Relaxed structures from a DFT study of these cases:
- an O vacancy with added S near the interface of amorphous Al2O3 on amorphous InGaZnO4
- an O vacancy near the interface of amorphous Al2O3 on amorphous InGaZnO4

They can include metastable forms and reference structures, such as a clean host or a free molecule. Learned potentials proposed many of the starting structures, and made any amorphous part.

A periodic cell (Al52Ga20In20O157SZn20, charge +4, net moment 2 μB), relaxed in r2SCAN:
270
Lattice="11 0 0 0 11 0 0 0 25.6374" pbc="T T T"
Ga 8.248 3.707 0.053
O 7.557 9.44 0.216
O 0.284 9.959 0.198
In 2.563 3.986 0.468
O 5.706 7.159 0.626
Zn 3.482 0.603 0.709
Zn 6.831 0.12 0.794
In 9.412 9.145 1.048
O 5.802 3.223 1.148
O 8.996 5.223 1.083
Ga 5.682 5.286 1.064
In 3.603 7.529 1.087
O 1.436 7.773 1.147
In 0.013 6.194 1.209
O 3.836 5.394 1.338
Zn 0.039 2.977 1.564
O 9.069 3.036 1.61
O 0.227 1.051 1.656
O 3.02 2.245 1.683
O 3.3 9.933 1.695
Zn 1.433 9.691 1.8
O 0.906 4.546 2.214
O 5.771 0.33 2.449
O 8.699 10.679 2.407
O 9.626 7.536 2.516
Ga 5.784 2.177 2.58
O 6.41 5.596 2.837
Zn 8.418 5.863 2.956
Ga 10.289 0.353 3.05
O 4.312 7.769 3.091
O 0.329 9.784 3.435
Ga 2.867 2.116 3.484
Zn 8.871 2.972 3.563
In 4.215 9.956 3.566
O 1.063 6.781 3.736
O 7.174 2.179 3.792
O 4.621 2.772 3.913
Zn 4.988 4.79 3.955
Ga 1.334 4.941 4.005
Ga 10.701 8.007 3.954
In 7.325 10.974 4.133
O 9.397 4.659 4.244
O 1.6 3.085 4.313
Zn 2.895 7.181 4.29
In 6.04 7.414 4.29
O 2.91 0.527 4.441
O 10.063 1.537 4.436
O 3.216 5.25 4.597
O 5.953 9.48 4.583
O 7.937 6.994 4.986
Zn 1.462 10.173 5.01
O 2.927 8.935 5.108
O 8.75 10.097 5.404
Ga 5.862 2.568 5.477
O 6.245 4.387 5.51
Zn 0.203 2.94 5.629
O 10.675 8.212 5.749
O 6.739 1.043 5.962
O 0.894 4.959 5.976
In 8.345 5.108 5.957
O 5.033 6.935 6.108
In 9.699 0.591 6.422
Zn 2.966 1.011 6.508
In 2.852 4.182 6.452
O 4.301 2.502 6.595
In 8.68 8.32 6.571
Zn 0.351 6.64 6.723
O 0.702 10.819 6.659
In 3.914 8.457 6.906
O 1.667 2.467 7.039
O 9.829 2.653 7.02
Zn 5.722 5.51 7.302
O 4.188 10.605 7.281
O 9.449 6.417 7.368
O 1.79 7.831 7.564
In 6.435 10.942 7.667
O 7.517 4.49 7.791
O 7.073 8.93 7.782
Ga 0.802 9.407 7.833
O 4.101 4.628 8.098
O 8.502 0.507 8.18
In 8.173 2.644 8.541
Ga 4.519 2.782 8.522
O 6.17 1.945 8.638
In 0.343 2.922 8.617
O 10.123 9.183 8.62
Zn 8.627 5.598 8.984
O 4.228 8.521 9.017
O 6.013 6.265 9.171
O 1.997 9.927 9.242
Ga 3.924 10.452 9.166
O 3.466 1.357 9.434
Zn 2.365 7.887 9.548
O 9.645 3.916 9.595
In 6.33 8.28 9.628
O 10.925 1.26 9.789
O 1.895 3.693 9.772
O 5.751 10.5 9.82
Ga 4.775 5.337 10.139
Ga 10.019 7.997 10.066
In 9.345 10.993 10.051
Zn 1.605 0.495 10.196
O 0.586 7.091 10.176
O 8.397 7.109 10.219
O 4.725 3.493 10.368
Zn 6.189 1.393 10.575
O 8.139 1.677 10.624
O 3.247 6.436 10.618
In 1.389 5.348 10.881
Ga 3.106 2.728 10.98
O 9.861 9.394 11.338
In 9.483 3.028 11.606
O 2.108 1.374 11.797
O 3.299 9.29 11.806
O 5.471 5.971 11.887
Zn 7.568 6.283 11.88
Ga 4.257 7.538 11.899
O 5.892 8.547 11.905
O 0.183 4.186 12.121
O 5.135 1.234 12.181
Zn 4.949 10.331 12.269
O 2.861 4.073 12.356
O 8.202 4.516 12.391
O 10.061 1.262 12.774
Ga 0.867 1.043 13.096
Ga 9.836 8.737 13.08
O 8.263 7.683 13.177
Al 1.409 3.899 13.341
Zn 4.278 5.081 13.267
Ga 2.251 8.959 13.321
O 0.55 7.923 13.414
O 3.368 7.273 13.483
Ga 5.764 1.974 13.706
Ga 6.684 8.465 13.722
O 5.622 3.806 13.802
Al 7.377 4.053 13.849
O 1.32 10.513 13.935
O 7.625 2.266 13.989
O 6.203 10.22 14.007
O 1.084 2.462 14.246
O 1.54 5.259 14.392
O 9.488 9.807 14.522
In 9.103 0.91 14.704
S 10.088 4.302 14.791
Al 0.745 6.799 14.807
O 7.396 5.452 14.973
O 3.156 9.255 15.025
O 5.756 7.61 15.189
O 4.161 5.698 15.292
Al 3.748 7.566 15.329
O 5.146 1.412 15.383
O 10.204 7.068 15.649
Al 6.052 10.89 15.637
Al 1.885 10.302 15.702
Al 5.811 5.651 15.849
O 2.86 3.374 15.878
Al 2.57 5.139 15.917
O 2.075 6.986 15.949
Al 9.808 8.844 16.005
Al 1.188 2.403 16.069
O 0.026 4.11 16.134
Al 8.567 6.356 16.093
O 7.711 0.159 16.202
O 2.069 0.913 16.324
O 10.319 1.752 16.262
O 8.18 8.143 16.338
Al 4.405 2.702 16.448
O 0.4 9.539 16.418
O 5.61 4.036 16.753
O 5.474 9.712 16.781
Al 6.495 8.2 16.927
Al 9.511 3.223 16.962
O 8.735 4.893 17.137
O 7.825 2.581 17.286
O 6.652 6.339 17.326
O 4.078 7.625 17.306
Al 7.116 4.142 17.676
O 2.463 5.165 17.724
O 2.654 10.045 17.665
Al 7.78 0.913 17.806
Al 4.175 9.28 17.878
O 4.119 1.858 17.96
O 1.282 2.557 18.026
Al 0.902 9.456 18.146
Al 2.49 0.929 18.168
Al 2.736 6.839 18.22
O 1.319 7.795 18.568
O 6.347 0.396 18.686
O 9.258 0.627 18.742
O 9.935 3.236 18.692
Al 1.288 4.258 18.688
O 6.761 8.45 18.709
O 10.167 8.951 18.662
O 0.828 0.143 18.863
Al 10.772 1.687 18.897
O 0.046 5.487 18.924
Al 7.176 6.72 19.12
O 8.916 6.652 19.265
Al 10.667 7.254 19.273
O 7.376 4.609 19.355
Al 9.363 4.858 19.352
Al 4.975 1.385 19.497
O 4.527 9.265 19.644
Al 9.429 10.149 19.715
O 3.252 0.722 19.923
O 3.459 6.655 19.869
Al 6.338 9.87 19.851
O 1.999 4.122 20.318
O 5.933 6.322 20.325
O 5.852 2.718 20.423
O 0.455 1.846 20.556
O 7.944 10.12 20.574
Al 4.821 7.678 20.716
Al 0.971 0.105 20.779
Al 6.072 4.556 20.773
O 1.979 9.62 20.819
O 5.511 0.256 20.953
Al 2.975 5.434 21.038
O 0.037 7.337 21.002
Al 3.686 10.274 21.032
O 9.664 4.649 21.103
O 10.407 10.335 21.12
Al 1.362 2.954 21.514
O 6.186 8.685 21.458
Al 6.467 1.604 21.747
O 4.373 4.527 21.659
Al 1.59 8.075 21.761
Al 0.066 5.705 21.891
O 3.619 8.271 21.963
O 1.87 6.26 22.11
O 8.151 2.144 22.206
Al 7.57 9.488 22.178
O 7.11 4.728 22.283
Al 8.69 3.883 22.355
O 2.728 2.356 22.484
O 1.015 0.337 22.586
O 0.576 4.006 22.622
O 3.83 10.833 22.83
Al 4.13 3.312 22.927
Al 10.59 10.155 22.897
O 9.055 8.991 23.01
O 7.046 0.014 23.126
O 5.562 2.268 23.143
Al 2.462 0.807 23.346
O 10.119 5.963 23.346
O 0.726 8.75 23.281
O 5.032 6.448 23.539
Al 4.148 7.916 23.605
Al 6.563 5.724 23.659
Al 8.38 1.241 23.766
Al 9.354 7.419 23.834
Al 5.326 10.799 23.789
O 9.906 0.427 24.145
O 9.23 3.653 24.075
O 7.624 7.081 24.176
O 5.402 9.085 24.222
Al 10.992 4.156 24.26
O 4.045 3.442 24.685
O 2.862 8.097 24.774
O 2.095 0.66 25.012
Al 5.665 2.587 25.044
Al 1.066 8.402 25.026
O 6.648 4.591 25.06
O 7.488 1.914 25.175
Al 6.585 8.16 25.165
O 5.179 0.76 25.293
O 0.409 2.676 25.258
O 1.033 5.202 25.252
O 10.252 7.69 25.347
Al 0.346 0.83 25.431

A periodic cell (Al52Ga20In20O157SZn20, charge +2), relaxed in r2SCAN:
270
Lattice="11 0 0 0 11 0 0 0 25.6374" pbc="T T T"
O 7.53 9.469 0.228
O 0.239 9.909 0.22
Ga 8.279 3.724 0.302
In 2.545 3.959 0.503
Zn 6.927 0.244 0.708
Zn 3.521 0.552 0.694
O 5.67 7.187 0.681
In 9.373 9.083 1.037
Ga 5.674 5.299 1.067
O 8.938 5.313 1.063
In 10.91 6.134 1.126
In 3.546 7.5 1.109
O 1.362 7.716 1.147
O 5.821 3.231 1.173
O 3.821 5.375 1.357
O 9.085 2.658 1.61
Zn 10.995 2.907 1.65
O 0.389 0.968 1.731
O 3.087 2.201 1.681
O 3.282 9.882 1.694
Zn 1.41 9.647 1.814
O 0.914 4.522 2.164
O 5.795 0.301 2.402
O 8.73 10.617 2.43
O 9.621 7.531 2.522
Ga 5.742 2.139 2.572
O 6.389 5.583 2.856
Zn 8.425 5.809 2.909
Ga 10.304 0.327 3.045
O 4.28 7.729 3.111
Ga 2.845 2.065 3.47
Zn 8.84 2.919 3.496
O 0.338 9.744 3.465
In 4.22 9.917 3.551
O 7.122 2.164 3.817
O 1.065 6.743 3.782
O 4.589 2.736 3.922
Zn 4.974 4.744 3.949
Ga 10.704 7.977 3.95
Ga 1.33 4.903 3.972
In 7.333 10.948 4.11
O 1.544 3.037 4.247
O 9.38 4.593 4.232
Zn 2.891 7.142 4.333
In 6.04 7.372 4.271
O 2.915 0.489 4.445
O 10.045 1.479 4.457
O 5.964 9.443 4.548
O 3.202 5.196 4.6
O 7.928 6.953 4.998
Zn 1.468 10.145 5.02
O 2.936 8.91 5.124
O 8.717 10.06 5.434
Ga 5.864 2.527 5.461
O 6.227 4.354 5.514
Zn 0.172 2.904 5.597
O 10.666 8.174 5.754
In 8.334 5.06 5.94
O 6.734 1 5.967
O 0.884 4.904 5.97
O 5.03 6.901 6.102
In 9.697 0.547 6.433
Zn 2.977 0.975 6.511
In 2.844 4.14 6.456
O 4.303 2.465 6.598
In 8.672 8.271 6.567
Zn 0.348 6.594 6.702
O 0.699 10.773 6.67
In 3.925 8.426 6.91
O 1.653 2.423 7.006
O 9.814 2.621 7.016
Zn 5.718 5.473 7.3
O 4.205 10.569 7.284
O 9.448 6.369 7.363
O 1.795 7.783 7.561
In 6.449 10.903 7.669
O 7.507 4.462 7.785
O 7.072 8.883 7.786
Ga 0.798 9.355 7.834
O 4.101 4.594 8.093
O 8.5 0.474 8.199
In 8.169 2.615 8.54
Ga 4.516 2.75 8.524
In 0.328 2.908 8.595
O 10.126 9.151 8.636
O 6.169 1.917 8.65
Zn 8.623 5.57 8.981
O 4.247 8.488 9.015
O 6.02 6.224 9.187
O 2.012 9.883 9.231
Ga 3.942 10.416 9.172
O 3.471 1.32 9.408
Zn 2.379 7.863 9.547
O 9.621 3.882 9.589
In 6.345 8.243 9.637
O 10.94 1.212 9.719
O 1.901 3.678 9.717
O 5.772 10.462 9.825
Zn 1.624 0.484 10.137
Ga 10.023 7.978 10.09
In 9.355 10.985 10.078
Ga 4.787 5.309 10.171
O 0.594 7.078 10.171
O 8.4 7.082 10.229
O 4.703 3.463 10.38
Zn 6.194 1.364 10.576
O 8.143 1.663 10.637
O 3.266 6.425 10.617
In 1.415 5.331 10.856
Ga 3.067 2.738 10.982
O 9.839 9.376 11.359
In 9.452 3.037 11.642
O 2.121 1.34 11.748
O 3.357 9.277 11.788
O 5.456 5.931 11.918
Zn 7.565 6.285 11.905
Ga 4.285 7.509 11.922
O 5.944 8.496 11.934
O 0.159 4.191 12.025
O 5.169 1.18 12.186
O 2.782 4.082 12.344
Zn 5.017 10.283 12.285
O 8.165 4.516 12.412
O 10.084 1.251 12.753
Ga 0.899 1.055 13.075
Ga 9.864 8.749 13.122
O 8.307 7.648 13.225
Al 1.277 3.938 13.347
Zn 4.221 5.027 13.309
Ga 2.294 8.983 13.304
O 0.593 7.95 13.359
O 3.376 7.295 13.496
Ga 5.78 1.936 13.706
O 5.599 3.76 13.78
Ga 6.731 8.436 13.782
Al 7.352 4.038 13.879
O 1.349 10.521 13.909
O 7.638 2.253 13.978
O 6.253 10.194 14.035
O 1.166 2.448 14.211
O 1.579 5.305 14.349
O 9.481 9.818 14.556
In 9.152 0.942 14.717
S 10.05 4.371 14.758
Al 0.805 6.842 14.762
O 7.345 5.435 14.999
O 3.187 9.279 15.018
O 5.756 7.598 15.213
O 4.15 5.704 15.3
Al 3.754 7.579 15.349
O 5.17 1.39 15.385
O 10.309 7.169 15.616
Al 1.919 10.341 15.683
Al 6.096 10.883 15.666
O 2.894 3.399 15.866
Al 2.543 5.146 15.925
Al 5.791 5.679 15.89
Al 8.776 6.241 15.871
Al 1.207 2.451 16.035
O 2.083 7.011 15.95
O 0.115 4.13 16.129
Al 9.816 8.861 16.066
O 7.748 0.211 16.221
O 2.096 0.954 16.292
O 10.337 1.789 16.267
O 8.206 8.021 16.299
Al 4.432 2.718 16.423
O 0.424 9.604 16.391
O 5.636 4.029 16.73
O 5.521 9.685 16.786
Al 9.572 3.337 16.912
Al 6.545 8.15 16.943
O 8.771 5.015 17.222
O 7.893 2.694 17.309
O 4.035 7.643 17.31
O 6.516 6.314 17.427
O 2.688 10.1 17.644
Al 7.127 4.261 17.673
O 2.387 5.181 17.727
Al 7.81 1.017 17.802
O 4.165 1.892 17.941
Al 4.187 9.289 17.865
O 1.343 2.553 18.015
Al 2.52 0.996 18.14
Al 0.92 9.519 18.106
Al 2.676 6.859 18.209
O 10.114 3.356 18.631
O 1.307 7.885 18.582
O 10.127 9.024 18.574
O 6.378 0.458 18.656
Al 1.138 4.28 18.654
O 6.764 8.476 18.713
O 9.276 0.717 18.754
O 0.841 0.162 18.856
Al 10.814 1.726 18.853
O 0.015 5.635 18.867
Al 7.146 6.743 19.164
Al 9.35 4.967 19.274
Al 10.633 7.349 19.277
O 7.378 4.67 19.376
O 8.88 6.754 19.361
Al 5.022 1.464 19.489
O 4.514 9.305 19.638
Al 9.424 10.211 19.689
Al 6.334 9.913 19.826
O 3.248 0.826 19.898
O 3.405 6.685 19.861
O 1.882 4.176 20.31
O 5.894 6.355 20.366
O 0.441 1.854 20.537
O 5.896 2.755 20.462
O 7.939 10.168 20.549
Al 4.779 7.715 20.721
Al 0.973 0.123 20.767
Al 6.083 4.585 20.81
O 5.493 0.312 20.898
O 2.041 9.681 20.853
O 9.718 4.658 20.992
Al 2.917 5.455 21.02
O 0.042 7.411 21.003
Al 3.724 10.422 20.974
O 10.418 10.325 21.095
Al 1.31 2.98 21.505
O 6.152 8.743 21.45
O 4.326 4.555 21.647
Al 6.529 1.62 21.828
Al 0.006 5.738 21.848
Al 1.613 8.106 21.767
O 3.574 8.162 22.006
O 1.788 6.235 22.126
Al 7.532 9.579 22.168
O 8.199 2.304 22.251
O 7.127 4.824 22.315
Al 8.793 4.141 22.412
O 2.678 2.408 22.517
O 0.989 0.382 22.573
O 0.455 3.971 22.642
O 3.83 10.875 22.788
Al 4.104 3.36 22.941
Al 10.568 10.193 22.892
O 6.937 0.076 23.027
O 9.016 9.05 23.007
O 5.565 2.377 23.146
O 9.757 5.9 23.138
Al 2.449 0.815 23.335
O 0.719 8.788 23.273
Al 4.111 7.875 23.644
Al 6.54 5.74 23.72
O 4.976 6.397 23.659
Al 9.245 7.434 23.777
Al 5.311 10.801 23.776
Al 8.655 1.682 23.868
O 9.963 0.512 24.187
O 9.286 3.501 24.189
O 7.541 7.146 24.2
O 5.331 9.091 24.249
Al 0.069 3.937 24.325
O 4.024 3.465 24.708
O 2.811 8.06 24.796
O 2.122 0.532 24.998
Al 5.684 2.633 25.03
Al 1.02 8.378 25.015
O 6.673 4.588 25.1
O 7.474 1.936 25.197
O 0.978 5.156 25.194
O 10.232 7.654 25.242
Al 6.524 8.203 25.21
O 5.172 0.792 25.261
O 0.562 2.584 25.347
Al 0.406 0.75 25.496

A periodic cell (Al52Ga20In20O157SZn20, charge +4), relaxed in r2SCAN:
270
Lattice="11 0 0 0 11 0 0 0 25.6374" pbc="T T T"
O 7.53 9.47 0.237
O 0.228 9.904 0.209
Ga 8.261 3.727 0.31
In 2.543 3.964 0.516
O 5.626 7.175 0.621
Zn 6.935 0.248 0.728
Zn 3.519 0.559 0.703
In 9.373 9.085 1.049
Ga 5.666 5.303 1.059
O 8.92 5.322 1.051
In 10.901 6.129 1.127
In 3.526 7.506 1.122
O 1.352 7.718 1.144
O 5.847 3.247 1.17
O 3.816 5.376 1.374
O 9.085 2.666 1.608
Zn 10.994 2.909 1.647
O 0.384 0.968 1.73
O 3.093 2.209 1.694
O 3.273 9.895 1.705
Zn 1.401 9.659 1.812
O 0.912 4.526 2.172
O 5.792 0.321 2.41
O 8.726 10.63 2.433
O 9.626 7.531 2.521
Ga 5.733 2.159 2.571
O 6.384 5.621 2.838
Zn 8.416 5.82 2.901
Ga 10.303 0.335 3.054
O 4.273 7.761 3.115
Ga 2.845 2.085 3.485
Zn 8.852 2.941 3.493
O 0.344 9.759 3.474
In 4.2 9.945 3.566
O 7.124 2.199 3.808
O 1.084 6.769 3.788
O 4.593 2.763 3.926
Zn 4.973 4.774 3.926
Ga 10.712 7.988 3.942
Ga 1.343 4.936 3.977
In 7.322 10.976 4.105
O 9.398 4.618 4.227
O 1.573 3.083 4.285
In 6.031 7.408 4.262
Zn 2.904 7.174 4.366
O 2.897 0.514 4.472
O 10.063 1.506 4.457
O 3.217 5.233 4.611
O 5.948 9.48 4.571
O 7.916 6.974 4.985
Zn 1.429 10.133 5.073
O 2.93 8.939 5.165
Ga 5.9 2.577 5.438
O 8.711 10.101 5.431
O 6.246 4.407 5.498
Zn 0.193 2.94 5.605
O 10.666 8.22 5.743
In 8.367 5.09 5.936
O 6.771 1.055 5.97
O 0.906 4.969 6.017
O 5.025 6.969 6.106
In 9.693 0.591 6.423
Zn 3.001 1.027 6.488
In 2.864 4.196 6.468
In 8.648 8.302 6.514
O 4.338 2.518 6.599
Zn 0.361 6.676 6.722
O 0.691 10.82 6.723
In 3.936 8.491 6.942
O 1.693 2.471 7.037
O 9.847 2.666 7.019
Zn 5.762 5.54 7.244
O 4.216 10.645 7.337
O 9.439 6.446 7.362
O 1.77 7.893 7.667
In 6.483 10.959 7.668
O 7.527 4.49 7.779
O 7.103 8.96 7.805
Ga 0.831 9.484 7.967
O 4.166 4.664 8.09
O 8.548 0.521 8.22
In 8.213 2.661 8.539
Ga 4.62 2.822 8.474
In 0.359 3.012 8.584
O 6.215 1.92 8.651
O 10.201 9.28 8.841
Zn 8.595 5.664 8.972
O 4.256 8.548 9.048
O 6.108 6.316 9.135
Ga 3.958 10.479 9.214
O 2.047 10.037 9.362
O 3.499 1.42 9.498
O 9.663 3.984 9.566
Zn 2.403 7.939 9.62
In 6.376 8.323 9.65
O 1.941 3.801 9.713
O 10.928 1.392 9.858
O 5.752 10.52 9.916
In 9.406 0.025 10.111
Ga 4.85 5.378 10.067
Zn 1.638 0.682 10.21
O 4.851 3.531 10.322
O 8.452 7.171 10.258
Ga 10.077 8.062 10.251
O 0.67 7.204 10.422
Zn 6.227 1.432 10.603
O 8.171 1.712 10.641
O 3.325 6.442 10.594
Ga 3.189 2.825 10.85
In 1.449 5.39 10.946
O 9.886 9.451 11.528
In 9.546 3.059 11.554
O 1.976 1.713 11.871
O 5.552 5.977 11.852
Zn 7.626 6.344 11.881
Ga 4.33 7.523 11.896
O 3.354 9.239 11.86
O 5.955 8.539 11.971
O 0.26 4.121 12.098
O 5.227 1.244 12.255
O 2.979 4.102 12.277
O 8.245 4.55 12.313
Zn 5.049 10.324 12.281
O 10.02 1.198 12.759
Ga 0.797 0.913 13.088
Al 1.559 3.468 13.088
Zn 4.336 5.1 13.206
O 8.311 7.686 13.28
Ga 2.243 8.803 13.298
Ga 9.834 8.794 13.277
O 3.357 7.116 13.427
O 0.5 7.94 13.699
Ga 5.848 2.026 13.76
O 5.695 3.873 13.849
Al 7.461 4.131 13.785
Ga 6.724 8.435 13.822
O 1.44 10.45 13.868
O 7.716 2.372 14.056
O 6.283 10.198 14.069
O 1.093 2.297 14.259
O 1.539 4.859 14.307
In 9.1 0.926 14.71
O 9.53 9.855 14.76
S 0.027 4.986 14.863
O 7.478 5.46 14.963
O 3.149 9.091 15.005
O 5.661 7.497 15.149
O 4.135 5.581 15.302
Al 3.742 7.416 15.27
O 5.234 1.393 15.406
Al 0.58 7.47 15.446
Al 1.983 10.258 15.625
Al 5.825 5.506 15.738
Al 6.114 10.854 15.695
O 2.916 3.262 15.898
O 2.088 6.787 15.937
Al 1.219 2.364 16.048
Al 2.584 5.003 15.984
O 10.318 1.87 16.175
Al 8.413 6.441 16.244
O 10.02 7.253 16.183
O 7.892 8.246 16.241
O 7.767 0.153 16.277
O 2.024 0.834 16.325
O 0.313 4.173 16.272
O 0.587 9.241 16.269
Al 9.531 8.999 16.4
Al 4.46 2.636 16.478
O 5.651 3.971 16.741
O 5.398 9.692 16.764
Al 6.267 8.101 16.921
Al 9.584 3.276 16.959
O 8.785 4.872 17.073
O 7.896 2.605 17.326
O 6.688 6.254 17.267
O 4.097 7.578 17.331
Al 7.147 4.15 17.663
O 2.673 10.026 17.654
O 2.521 5.096 17.793
Al 7.78 0.957 17.854
Al 4.162 9.249 17.916
O 4.143 1.803 17.974
O 1.329 2.485 18.033
Al 0.965 9.455 18.059
Al 2.499 0.922 18.176
Al 2.747 6.781 18.267
O 10.054 9.068 18.342
O 1.294 7.793 18.501
O 6.346 0.378 18.665
O 10.072 3.28 18.66
Al 1.222 4.219 18.664
O 6.646 8.374 18.686
O 0.807 0.094 18.817
O 9.274 0.684 18.756
O 0.042 5.526 18.837
Al 10.807 1.682 18.905
Al 7.139 6.683 19.139
O 8.899 6.707 19.148
Al 10.659 7.238 19.18
O 7.406 4.654 19.331
Al 9.368 4.889 19.285
Al 4.995 1.383 19.534
O 4.492 9.249 19.665
Al 9.429 10.17 19.662
Al 6.308 9.839 19.838
O 3.207 0.733 19.934
O 3.394 6.659 19.923
O 1.892 4.126 20.334
O 5.878 6.282 20.317
O 5.903 2.707 20.442
O 0.456 1.799 20.55
O 7.943 10.06 20.501
Al 0.993 0.066 20.758
Al 6.061 4.529 20.824
Al 4.796 7.656 20.77
O 1.997 9.594 20.786
O 5.491 0.251 20.913
O 0.02 7.366 20.911
O 9.689 4.663 20.994
Al 3.693 10.299 21.032
Al 2.906 5.41 21.066
O 10.426 10.266 21.055
O 6.175 8.673 21.44
Al 1.298 2.941 21.533
O 4.317 4.497 21.649
Al 6.536 1.583 21.84
Al 10.984 5.726 21.85
Al 1.577 8.076 21.752
O 3.577 8.236 21.999
O 1.765 6.235 22.122
O 8.197 2.295 22.249
Al 7.532 9.545 22.164
O 7.112 4.812 22.3
Al 8.777 4.138 22.432
O 2.657 2.382 22.543
O 1.008 0.31 22.551
O 0.434 3.965 22.633
O 3.821 10.855 22.804
Al 10.559 10.165 22.883
O 6.941 0.05 23.005
Al 4.093 3.318 22.96
O 9.017 9.034 22.996
O 5.554 2.336 23.142
O 9.738 5.904 23.124
Al 2.439 0.784 23.35
O 0.693 8.741 23.251
O 4.961 6.419 23.522
Al 4.106 7.902 23.646
Al 6.514 5.749 23.7
Al 9.231 7.426 23.793
Al 5.314 10.814 23.786
Al 8.669 1.686 23.872
O 9.973 0.507 24.157
O 9.281 3.504 24.184
O 7.522 7.15 24.188
O 5.339 9.1 24.24
Al 0.066 3.928 24.33
O 4.028 3.461 24.716
O 2.802 8.061 24.79
O 2.114 0.521 25.009
Al 5.691 2.635 25.036
Al 1.009 8.366 25.013
O 6.65 4.59 25.07
O 7.478 1.935 25.19
O 0.974 5.151 25.191
O 10.222 7.648 25.247
Al 6.524 8.215 25.212
O 5.176 0.796 25.272
O 0.555 2.575 25.341
Al 0.4 0.743 25.503
